Relaxed structures: C2/m CuAl(10-1) on Fddd TiSi2(001)

2 cells of CuAl(10-1) on 4 of TiSi2(001), with [010] along [010]; the film is strained by +1.3% and −2.5% in the plane and +0.6% along its normal. The learned potential PET-MAD placed the film on the substrate, for up to three pairs of terminations. DFT then relaxed up to 6 Å on each side of the interface, with the rest of the substrate held and the rest of the film rigid, and the same atoms of each slab alone.

The interface (40 Al, 40 Cu, 48 Si and 24 Ti atoms), relaxed in r2SCAN+rVV10:
152
Lattice="7.1139 4.1312 0 -4.7981 8.2623 0 0 0 38.4" pbc="T T F"
Si 2.381 1.488 6.722
Si -0.024 2.642 6.724
Ti 2.353 4.13 6.7
Ti 7.11 4.13 6.7
Si -0.018 5.619 6.722
Si 4.739 5.619 6.722
Si -2.423 6.773 6.724
Si 2.333 6.773 6.724
Ti -0.046 8.261 6.7
Ti 4.711 8.261 6.7
Si 2.34 9.75 6.722
Si -0.066 10.904 6.724
Si 0.021 1.376 8.831
Si 2.334 2.752 8.829
Ti -0.022 4.131 8.803
Ti 4.735 4.131 8.803
Si -2.378 5.507 8.831
Si 2.378 5.507 8.831
Si -0.065 6.883 8.829
Si 4.692 6.883 8.829
Ti -2.421 8.262 8.803
Ti 2.336 8.262 8.803
Si -0.021 9.638 8.831
Si 2.293 11.014 8.829
Ti 3.556 2.065 10.938
Si 1.195 3.47 10.935
Si 5.951 3.47 10.935
Si -1.241 4.792 10.935
Si 3.515 4.792 10.935
Ti 1.157 6.197 10.938
Ti 5.913 6.197 10.938
Si -1.204 7.601 10.935
Si 3.552 7.601 10.935
Si -3.64 8.923 10.935
Si 1.116 8.923 10.935
Ti 3.514 10.328 10.938
Si 3.58 3.463 13.05
Si 1.179 7.59 13.043
Si -1.272 8.935 13.046
Si 3.51 8.929 13.04
Ti 1.128 10.329 13.045
Ti 1.173 2.07 13.062
Si -1.183 3.465 13.054
Si 1.129 4.801 13.058
Si 5.892 4.799 13.056
Ti -1.215 6.197 13.062
Ti 3.535 6.192 13.052
Si -3.587 7.587 13.061
Ti -0.052 8.246 15.147
Si 2.378 9.603 15.129
Ti -0.002 0.015 15.175
Si 4.701 2.738 15.211
Si -0.077 2.795 15.197
Ti -2.397 4.142 15.171
Ti 2.367 4.138 15.166
Si 0.015 5.527 15.241
Si 4.792 5.515 15.195
Si -2.448 6.889 15.199
Si 2.278 6.87 15.171
Si -2.376 9.644 15.188
Si 0.205 9.602 17.234
Si 2.372 10.867 17.227
Si 0.094 1.476 17.273
Si 2.241 2.755 17.291
Si -2.5 5.577 17.333
Si 2.456 5.559 17.286
Si -0.113 6.924 17.301
Si 4.607 6.871 17.273
Ti 4.764 4.129 17.43
Ti 2.394 8.206 17.407
Ti -2.46 8.29 17.415
Ti -0.036 4.156 17.489
Cu 5.872 6.208 19.119
Cu 2.393 4.154 19.242
Al -1.073 10.14 19.165
Al 2.374 12.161 19.228
Cu -1.343 6.415 19.326
Al 1.122 6.359 19.421
Al 4.578 8.387 19.497
Al 1.101 2.166 19.988
Cu -0.095 4.256 20.197
Cu 3.498 6.264 20.161
Al 4.689 4.248 20.31
Cu 2.256 8.363 20.34
Cu -2.492 8.387 20.358
Cu 1.039 10.465 20.634
Al -3.568 6.247 21.093
Al -0.113 8.242 21.08
Cu -0.136 0.276 21.535
Cu 3.362 2.342 21.479
Al -1.383 2.485 21.627
Al 2.066 4.512 21.668
Al -0.584 5.064 22.411
Al 3.043 7.072 22.436
Cu -1.846 7.268 22.618
Cu 1.751 9.248 22.681
Al 1.662 1.231 22.909
Al 5.222 3.279 22.954
Cu -4.25 7.319 23.628
Cu -0.71 9.384 23.608
Al -3.065 5.31 23.702
Al 0.457 7.353 23.688
Cu -0.683 1.187 23.76
Cu 2.858 3.243 23.756
Cu 1.644 5.363 23.893
Cu 5.198 7.424 23.872
Al 0.506 3.217 24.572
Al 4.063 5.283 24.572
Cu -0.788 5.452 24.863
Cu 2.769 7.518 24.863
Al -2.07 7.638 25.071
Al 1.487 9.704 25.071
Al -4.74 8.172 25.852
Al -1.184 10.237 25.852
Cu 2.333 4.165 26.061
Cu 5.89 6.23 26.061
Al 1.037 6.402 26.353
Al 4.594 8.468 26.353
Cu -0.089 4.24 26.982
Cu 3.468 6.306 26.982
Cu -1.321 6.365 27.129
Cu 2.236 8.431 27.129
Al 1.078 2.236 27.226
Al 4.634 4.302 27.226
Cu -2.549 8.485 27.29
Cu 1.008 10.55 27.29
Al -0.104 8.368 28.001
Al 3.453 10.433 28.001
Cu 3.391 2.346 28.256
Cu 6.948 4.412 28.256
Al 2.081 4.597 28.474
Al 5.638 6.662 28.474
Al -0.611 5.135 29.197
Al 2.946 7.2 29.197
Cu -1.844 7.264 29.414
Cu 1.713 9.33 29.414
Al 1.675 1.205 29.851
Al 5.232 3.271 29.851
Cu 2.835 3.304 30.493
Cu 6.392 5.37 30.493
Cu -0.73 9.438 30.476
Cu 2.827 11.503 30.476
Cu 1.614 5.405 30.716
Cu 5.171 7.47 30.716
Al 0.432 7.441 30.849
Al 3.989 9.507 30.849
Al 0.454 3.309 31.125
Al 4.011 5.374 31.125
Cu -0.81 5.485 31.581
Cu 2.747 7.551 31.581
Al -2.093 7.692 31.821
Al 1.464 9.758 31.821

The strained slab of C2/m CuAl(10-1) alone (40 Al and 40 Cu atoms), relaxed in r2SCAN+rVV10:
80
Lattice="7.1139 4.1312 0 -4.7981 8.2623 0 0 0 25.92" pbc="T T F"
Al -4.697 8.092 6.551
Al -1.14 10.158 6.551
Cu -1.176 2.03 6.793
Cu 2.381 4.096 6.793
Al -2.44 4.207 7.253
Al 1.117 6.272 7.253
Al 1.139 2.139 7.559
Al 4.696 4.205 7.559
Cu -0.048 4.183 7.678
Cu 3.509 6.248 7.678
Cu -1.268 6.284 7.893
Cu 2.289 8.35 7.893
Cu -2.503 8.41 7.955
Cu 1.054 10.476 7.955
Al -3.668 6.322 8.595
Al -0.112 8.387 8.595
Cu -0.148 0.26 8.99
Cu 3.409 2.326 8.99
Al -1.379 2.381 9.192
Al 2.178 4.447 9.192
Al -0.503 4.968 9.932
Al 3.054 7.034 9.932
Cu -1.82 7.234 10.156
Cu 1.737 9.299 10.156
Al 1.67 1.224 10.389
Al 5.227 3.29 10.389
Cu -4.246 7.312 11.126
Cu -0.689 9.378 11.126
Al -3.073 5.297 11.207
Al 0.484 7.363 11.207
Cu -0.671 1.162 11.284
Cu 2.886 3.227 11.284
Cu -1.904 3.287 11.4
Cu 1.653 5.353 11.4
Al 0.518 3.212 12.068
Al 4.074 5.277 12.068
Cu -0.777 5.447 12.359
Cu 2.78 7.512 12.359
Al -2.059 7.633 12.568
Al 1.498 9.698 12.568
Al -4.729 8.166 13.349
Al -1.172 10.232 13.349
Cu -1.213 2.094 13.557
Cu 2.344 4.159 13.557
Al -2.509 4.331 13.85
Al 1.048 6.397 13.85
Cu -0.078 4.235 14.479
Cu 3.479 6.301 14.479
Cu -1.31 6.36 14.626
Cu 2.247 8.425 14.626
Al 1.089 2.231 14.723
Al 4.646 4.297 14.723
Cu -2.538 8.479 14.787
Cu 1.019 10.545 14.787
Al -3.65 6.296 15.498
Al -0.093 8.362 15.498
Cu -0.155 0.275 15.753
Cu 3.402 2.341 15.753
Al -1.465 2.525 15.971
Al 2.092 4.591 15.971
Al -0.6 5.129 16.694
Al 2.957 7.195 16.694
Cu -1.832 7.259 16.911
Cu 1.725 9.324 16.911
Al 1.686 1.2 17.348
Al 5.243 3.265 17.348
Cu -0.711 1.233 17.99
Cu 2.846 3.299 17.99
Cu -4.276 7.367 17.973
Cu -0.719 9.432 17.973
Cu -1.932 3.334 18.213
Cu 1.625 5.399 18.213
Al -3.114 5.37 18.345
Al 0.443 7.436 18.345
Al 0.466 3.303 18.622
Al 4.022 5.369 18.622
Cu -0.799 5.48 19.078
Cu 2.758 7.545 19.078
Al -2.082 7.687 19.318
Al 1.475 9.752 19.318

The interface (40 Al, 40 Cu, 48 Si and 24 Ti atoms), relaxed in r2SCAN+rVV10:
152
Lattice="7.1139 4.1312 0 -4.7981 8.2623 0 0 0 38.4" pbc="T T F"
Si 2.381 1.488 6.587
Si -0.024 2.642 6.589
Ti 2.353 4.13 6.565
Ti 7.11 4.13 6.565
Si -0.018 5.619 6.587
Si 4.739 5.619 6.587
Si -2.423 6.773 6.589
Si 2.333 6.773 6.589
Ti -0.046 8.261 6.565
Ti 4.711 8.261 6.565
Si 2.34 9.75 6.587
Si -0.066 10.904 6.589
Si 0.021 1.376 8.695
Si 2.334 2.752 8.694
Ti -0.022 4.131 8.668
Ti 4.735 4.131 8.668
Si -2.378 5.507 8.695
Si 2.378 5.507 8.695
Si -0.065 6.883 8.694
Si 4.692 6.883 8.694
Ti -2.421 8.262 8.668
Ti 2.336 8.262 8.668
Si -0.021 9.638 8.695
Si 2.293 11.014 8.694
Ti 3.556 2.065 10.803
Si 1.195 3.47 10.8
Si 5.951 3.47 10.8
Si -1.241 4.792 10.8
Si 3.515 4.792 10.8
Ti 1.157 6.197 10.803
Ti 5.913 6.197 10.803
Si -1.204 7.601 10.8
Si 3.552 7.601 10.8
Si -3.64 8.923 10.8
Si 1.116 8.923 10.8
Ti 3.514 10.328 10.803
Ti 1.189 2.067 12.92
Si -1.176 3.457 12.923
Si 3.584 3.46 12.915
Si 1.141 4.802 12.91
Si 5.907 4.797 12.918
Ti -1.222 6.202 12.919
Ti 3.538 6.198 12.926
Si -3.582 7.604 12.918
Si 1.188 7.59 12.916
Si -1.263 8.936 12.923
Si 3.501 8.931 12.92
Ti 1.141 10.323 12.92
Ti -2.393 4.138 15.037
Ti 2.354 4.111 15.023
Si 0.015 5.518 15.027
Si 4.76 5.489 15.038
Si -2.453 6.924 15.041
Ti -0.017 8.284 15.027
Ti 0.007 0.013 15.058
Si 2.404 1.399 15.094
Si -0.026 2.738 15.059
Si 4.725 2.762 15.051
Si 2.338 6.881 15.085
Si 2.372 9.641 15.062
Si 2.49 5.449 17.102
Si -2.383 5.592 17.118
Si 4.87 6.769 17.133
Si -0.151 6.875 17.1
Si 2.295 10.979 17.133
Si -0.039 1.471 17.228
Si 2.447 2.722 17.189
Ti -0.025 4.173 17.201
Si -0.131 9.727 17.16
Ti 4.809 4.124 17.278
Ti -2.436 8.258 17.31
Ti 2.326 8.279 17.273
Cu 1.198 6.113 18.862
Cu 4.746 8.171 18.959
Cu 1.282 2.212 19.134
Cu 1.023 10.433 19.189
Al 3.613 6.06 19.332
Cu -1.232 6.183 19.308
Al -0.074 8.293 19.319
Al 3.461 10.31 19.335
Al -0.135 0.279 19.557
Al -0.07 4.096 19.913
Cu 2.358 8.168 19.876
Cu -2.485 8.269 19.96
Cu 4.68 4.157 20.138
Al 3.445 2.115 20.505
Cu 2.225 4.29 20.805
Cu 5.823 6.293 20.893
Al 1.07 6.466 21.245
Al 4.433 8.367 21.316
Al -1.695 6.922 21.877
Al 1.781 9.075 21.959
Cu -3.061 9.223 22.102
Cu 0.555 11.221 22.139
Al 0.484 3.171 22.425
Al 4.035 5.243 22.374
Cu 2.91 3.087 23.069
Cu 6.454 5.13 23.09
Al 2.871 11.394 23.067
Al -0.747 9.314 23.165
Cu 1.706 5.184 23.258
Cu 5.246 7.222 23.3
Cu 0.418 7.301 23.399
Cu 4.037 9.404 23.425
Al 2.87 7.242 24.047
Al -0.668 5.148 24.065
Cu -1.969 7.391 24.345
Cu 1.588 9.456 24.345
Al 1.547 1.314 24.554
Al 5.104 3.38 24.554
Al 2.433 3.913 25.335
Al 5.99 5.979 25.335
Cu 1.152 6.103 25.543
Cu 4.709 8.169 25.543
Al -0.144 8.341 25.836
Al 3.412 10.406 25.836
Cu -1.269 6.17 26.543
Cu 2.288 8.235 26.543
Cu -2.498 8.296 26.637
Cu 1.059 10.362 26.637
Al -0.101 4.17 26.662
Al 3.456 6.235 26.662
Cu 1.071 2.152 26.798
Cu 4.628 4.217 26.798
Al -1.275 10.287 27.486
Al 2.282 12.353 27.486
Cu 2.185 4.329 27.699
Cu 5.742 6.394 27.699
Al 0.902 6.53 27.982
Al 4.459 8.595 27.982
Al -1.783 7.057 28.732
Al 1.773 9.123 28.732
Cu -3.022 9.195 28.973
Cu 0.535 11.261 28.973
Al 0.472 3.178 29.283
Al 4.029 5.243 29.283
Cu 2.903 3.081 29.736
Cu 6.46 5.147 29.736
Cu 1.651 5.243 30.039
Cu 5.208 7.308 30.039
Cu 0.425 7.354 30.214
Cu 3.982 9.42 30.214
Al -0.76 9.397 30.406
Al 2.797 11.462 30.406
Al -0.723 5.235 30.734
Al 2.834 7.301 30.734
Cu -2.004 7.442 31.105
Cu 1.553 9.508 31.105
Al 1.508 1.402 31.468
Al 5.064 3.468 31.468
Al 2.411 3.956 31.962
Al 5.968 6.022 31.962

The strained slab of C2/m CuAl(10-1) alone (40 Al and 40 Cu atoms), relaxed in r2SCAN+rVV10:
80
Lattice="7.1139 4.1312 0 -4.7981 8.2623 0 0 0 26.88" pbc="T T F"
Cu -2.359 4.066 6.945
Cu 1.198 6.132 6.945
Al -3.61 6.221 7.328
Al -0.054 8.287 7.328
Al -0.014 4.125 7.643
Al 3.542 6.19 7.644
Cu -1.202 6.17 7.688
Cu 2.354 8.236 7.688
Cu -2.427 8.279 7.928
Cu 1.13 10.345 7.928
Cu 1.139 2.137 8.196
Cu 4.696 4.203 8.197
Al -0.027 0.05 8.585
Al 3.53 2.116 8.585
Cu -1.304 2.249 8.791
Cu 2.253 4.314 8.792
Al -2.527 4.357 9.269
Al 1.028 6.422 9.269
Al -1.659 6.957 9.946
Al 1.898 9.022 9.946
Cu -2.938 9.16 10.201
Cu 0.619 11.225 10.201
Al 0.505 3.23 10.376
Al 4.062 5.295 10.377
Cu -0.602 1.038 11.06
Cu 2.955 3.104 11.06
Al -4.215 7.264 11.181
Al -0.658 9.33 11.181
Cu -1.811 3.124 11.284
Cu 1.746 5.19 11.284
Cu -3.051 5.262 11.447
Cu 0.506 7.328 11.447
Al -0.618 5.166 12.041
Al 2.939 7.231 12.042
Cu -1.924 7.422 12.353
Cu 1.633 9.488 12.353
Al 1.592 1.345 12.562
Al 5.149 3.411 12.562
Al -1.078 1.879 13.342
Al 2.479 3.945 13.342
Cu -2.36 4.069 13.551
Cu 1.197 6.134 13.551
Al -3.656 6.306 13.844
Al -0.099 8.372 13.844
Cu -1.224 6.201 14.55
Cu -2.453 8.328 14.645
Cu 2.333 8.266 14.55
Cu 1.104 10.393 14.645
Al -0.055 4.201 14.669
Al 3.502 6.266 14.669
Cu 1.117 2.183 14.806
Cu 4.674 4.249 14.806
Al -4.786 8.252 15.493
Al -1.229 10.318 15.493
Cu -1.327 2.294 15.707
Cu 2.23 4.36 15.707
Al -2.61 4.495 15.989
Al 0.947 6.561 15.989
Al -1.738 7.088 16.74
Al 1.819 9.154 16.74
Cu -2.976 9.226 16.98
Cu 0.581 11.292 16.98
Al 0.518 3.209 17.291
Al 4.075 5.274 17.291
Cu -0.608 1.047 17.744
Cu 2.949 3.113 17.744
Cu -1.86 3.208 18.047
Cu 1.697 5.274 18.047
Cu -3.086 5.32 18.221
Cu 0.47 7.385 18.221
Al -4.272 7.362 18.413
Al -0.715 9.428 18.413
Al -0.677 5.267 18.742
Al 2.88 7.332 18.742
Cu -1.958 7.473 19.112
Cu 1.599 9.539 19.112
Al 1.553 1.433 19.476
Al 5.11 3.499 19.476
Al -1.101 1.922 19.969
Al 2.456 3.988 19.969

The interface (40 Al, 40 Cu, 48 Si and 24 Ti atoms), relaxed in r2SCAN+rVV10:
152
Lattice="7.1139 4.1312 0 -4.7981 8.2623 0 0 0 38.4" pbc="T T F"
Si 2.381 1.488 6.681
Si -0.024 2.642 6.683
Ti 2.353 4.13 6.659
Ti 7.11 4.13 6.659
Si -0.018 5.619 6.681
Si 4.739 5.619 6.681
Si -2.423 6.773 6.683
Si 2.333 6.773 6.683
Ti -0.046 8.261 6.659
Ti 4.711 8.261 6.659
Si 2.34 9.75 6.681
Si -0.066 10.904 6.683
Si 0.021 1.376 8.79
Si 2.334 2.752 8.789
Ti -0.022 4.131 8.762
Ti 4.735 4.131 8.762
Si -2.378 5.507 8.79
Si 2.378 5.507 8.79
Si -0.065 6.883 8.789
Si 4.692 6.883 8.789
Ti -2.421 8.262 8.762
Ti 2.336 8.262 8.762
Si -0.021 9.638 8.79
Si 2.293 11.014 8.789
Ti 3.556 2.065 10.897
Si 1.195 3.47 10.895
Si 5.951 3.47 10.895
Si -1.241 4.792 10.895
Si 3.515 4.792 10.895
Ti 1.157 6.197 10.897
Ti 5.913 6.197 10.897
Si -1.204 7.601 10.895
Si 3.552 7.601 10.895
Si -3.64 8.923 10.895
Si 1.116 8.923 10.895
Ti 3.514 10.328 10.897
Ti 1.185 2.061 13.007
Si -1.183 3.464 13.017
Si 3.586 3.461 13.008
Si 1.126 4.8 13.002
Si 5.903 4.798 13.009
Ti -1.228 6.205 13.005
Ti 3.529 6.199 13.006
Si -3.573 7.595 13.015
Si 1.179 7.598 13.016
Si -1.26 8.928 13.019
Si 3.488 8.925 13.024
Ti 1.144 10.321 13.019
Si -0.028 2.735 15.127
Ti 2.348 4.119 15.114
Si 4.731 5.486 15.115
Si 0.01 5.559 15.11
Ti -0.034 8.273 15.145
Si -0.092 10.985 15.145
Ti 2.316 12.37 15.133
Ti -2.393 4.154 15.15
Si -2.472 6.892 15.164
Si 2.331 6.918 15.167
Si -2.4 9.623 15.17
Si 2.389 9.648 15.198
Si -0.096 1.323 17.247
Si 2.49 2.742 17.217
Ti -0.054 4.195 17.216
Si 2.301 5.496 17.162
Si 4.904 6.825 17.19
Ti 4.78 4.097 17.316
Si -2.299 5.613 17.283
Si -0.16 6.893 17.287
Si 0.054 9.665 17.317
Si 2.224 10.972 17.307
Ti -2.434 8.278 17.446
Ti 2.345 8.242 17.459
Al 0.883 2.665 19.036
Al 3.752 5.81 19.062
Cu -3.573 6.196 19.219
Al -2.111 4.053 19.326
Al 1.083 5.927 19.284
Cu -0.022 8.239 19.332
Al -0.068 0.116 19.589
Al 3.534 2.194 19.561
Al 2.381 8.235 20.37
Cu -2.414 8.277 20.356
Cu 1.167 10.314 20.445
Cu 4.732 4.172 20.57
Cu -0.029 4.203 20.729
Al -1.257 6.298 20.704
Cu 1.273 1.973 21.102
Cu 3.515 6.319 21.28
Al -1.149 2.046 21.498
Al 2.389 4.125 21.512
Cu -2.438 4.324 21.801
Cu 1.064 6.36 21.784
Al 3.323 10.581 21.836
Al -0.117 8.574 21.874
Al 0.741 11.068 22.738
Al -2.739 8.857 22.831
Cu 0.634 3.051 23.06
Cu 4.307 4.924 23.058
Al -0.625 5.238 23.285
Al 2.885 7.366 23.347
Cu 1.827 5.153 23.968
Cu 5.33 7.189 23.964
Al -0.537 1.061 24.067
Al 2.947 3.087 24.066
Cu -2.974 5.203 24.09
Cu 0.556 7.258 24.09
Cu -4.215 7.278 24.169
Cu -0.63 9.361 24.179
Al -1.788 7.227 24.912
Al 1.769 9.293 24.912
Cu 1.716 1.2 25.203
Cu 5.272 3.265 25.203
Al 0.433 3.386 25.411
Al 3.99 5.451 25.411
Al -2.237 3.919 26.192
Al 1.32 5.985 26.192
Cu -3.518 6.109 26.401
Cu 0.038 8.175 26.401
Al -0.017 0.084 26.693
Al 3.54 2.15 26.693
Cu -2.385 8.253 27.299
Cu 1.172 10.319 27.299
Cu 1.178 2.122 27.476
Cu 4.735 4.188 27.476
Al -1.218 6.248 27.56
Al 2.339 8.314 27.56
Cu -0.038 4.219 27.68
Cu 3.519 6.284 27.68
Al -1.141 2.023 28.373
Al 2.415 4.089 28.373
Cu -2.491 4.343 28.523
Cu 1.066 6.408 28.523
Al -3.783 6.558 28.814
Al -0.226 8.624 28.814
Al -2.917 9.158 29.496
Al 0.64 11.224 29.496
Cu 0.669 2.994 29.971
Cu 4.226 5.06 29.971
Al -0.603 5.185 30.172
Al 2.954 7.251 30.172
Cu -1.774 3.105 30.541
Cu 1.783 5.171 30.541
Cu -3.006 5.227 30.79
Cu 0.551 7.292 30.79
Cu -4.235 7.344 31.057
Cu -0.678 9.41 31.057
Al -0.636 1.147 31.166
Al 2.921 3.213 31.166
Al -1.825 7.29 31.384
Al 1.732 9.355 31.384
Cu 1.73 1.167 31.845
Cu 5.287 3.233 31.845

The strained slab of C2/m CuAl(10-1) alone (40 Al and 40 Cu atoms), relaxed in r2SCAN+rVV10:
80
Lattice="7.1139 4.1312 0 -4.7981 8.2623 0 0 0 26.88" pbc="T T F"
Al 0.493 3.299 6.922
Al 4.05 5.358 6.92
Al -2.196 3.829 7.425
Al 1.365 5.898 7.426
Cu -3.467 6.023 7.788
Cu 0.091 8.09 7.788
Al -4.729 8.201 8.189
Al -1.173 10.266 8.188
Al -1.154 6.137 8.453
Al 2.402 8.205 8.465
Cu -2.333 8.168 8.69
Cu 1.223 10.235 8.689
Cu 1.241 2.014 8.843
Cu 4.799 4.079 8.844
Cu -0.024 4.193 9.135
Cu 3.534 6.257 9.131
Al -1.151 2.039 9.562
Al 2.406 4.104 9.562
Cu -2.451 4.276 9.92
Cu 1.107 6.342 9.921
Al -3.678 6.392 10.163
Al -0.123 8.457 10.162
Al -2.812 8.995 10.902
Al 0.745 11.06 10.902
Cu 0.705 2.94 11.152
Cu 4.261 5.006 11.151
Al -0.64 5.255 11.408
Al 2.917 7.319 11.408
Cu -1.744 3.058 12.072
Cu 1.812 5.123 12.072
Al -0.57 1.04 12.197
Al 2.987 3.106 12.197
Cu -2.969 5.172 12.254
Cu 0.588 7.237 12.254
Cu -4.199 7.292 12.374
Cu -0.642 9.358 12.374
Al -1.775 7.213 13.03
Al 1.782 9.279 13.03
Cu 1.728 1.186 13.32
Cu 5.285 3.252 13.32
Al 0.446 3.372 13.529
Al 4.003 5.438 13.529
Al -2.224 3.906 14.31
Al 1.333 5.971 14.31
Cu -3.506 6.095 14.518
Cu 0.051 8.161 14.518
Al -0.004 0.07 14.811
Al 3.553 2.136 14.811
Cu -2.372 8.239 15.417
Cu 1.185 10.305 15.417
Cu 1.19 2.108 15.594
Cu 4.747 4.174 15.594
Al -1.206 6.234 15.678
Al 2.351 8.3 15.678
Cu -0.025 4.205 15.798
Cu 3.532 6.271 15.798
Al -1.129 2.009 16.491
Al 2.428 4.075 16.491
Cu -2.478 4.329 16.64
Cu 1.079 6.394 16.64
Al -3.77 6.544 16.932
Al -0.213 8.61 16.932
Al -2.904 9.144 17.613
Al 0.653 11.21 17.613
Cu 0.682 2.98 18.089
Cu 4.239 5.046 18.089
Al -0.591 5.171 18.29
Al 2.966 7.237 18.29
Cu -1.761 3.091 18.659
Cu 1.796 5.157 18.659
Cu -2.993 5.213 18.908
Cu 0.564 7.279 18.908
Cu -4.222 7.331 19.175
Cu -0.665 9.396 19.175
Al -0.624 1.133 19.284
Al 2.933 3.199 19.284
Al -1.813 7.276 19.502
Al 1.744 9.341 19.502
Cu 1.743 1.153 19.963
Cu 5.3 3.219 19.963
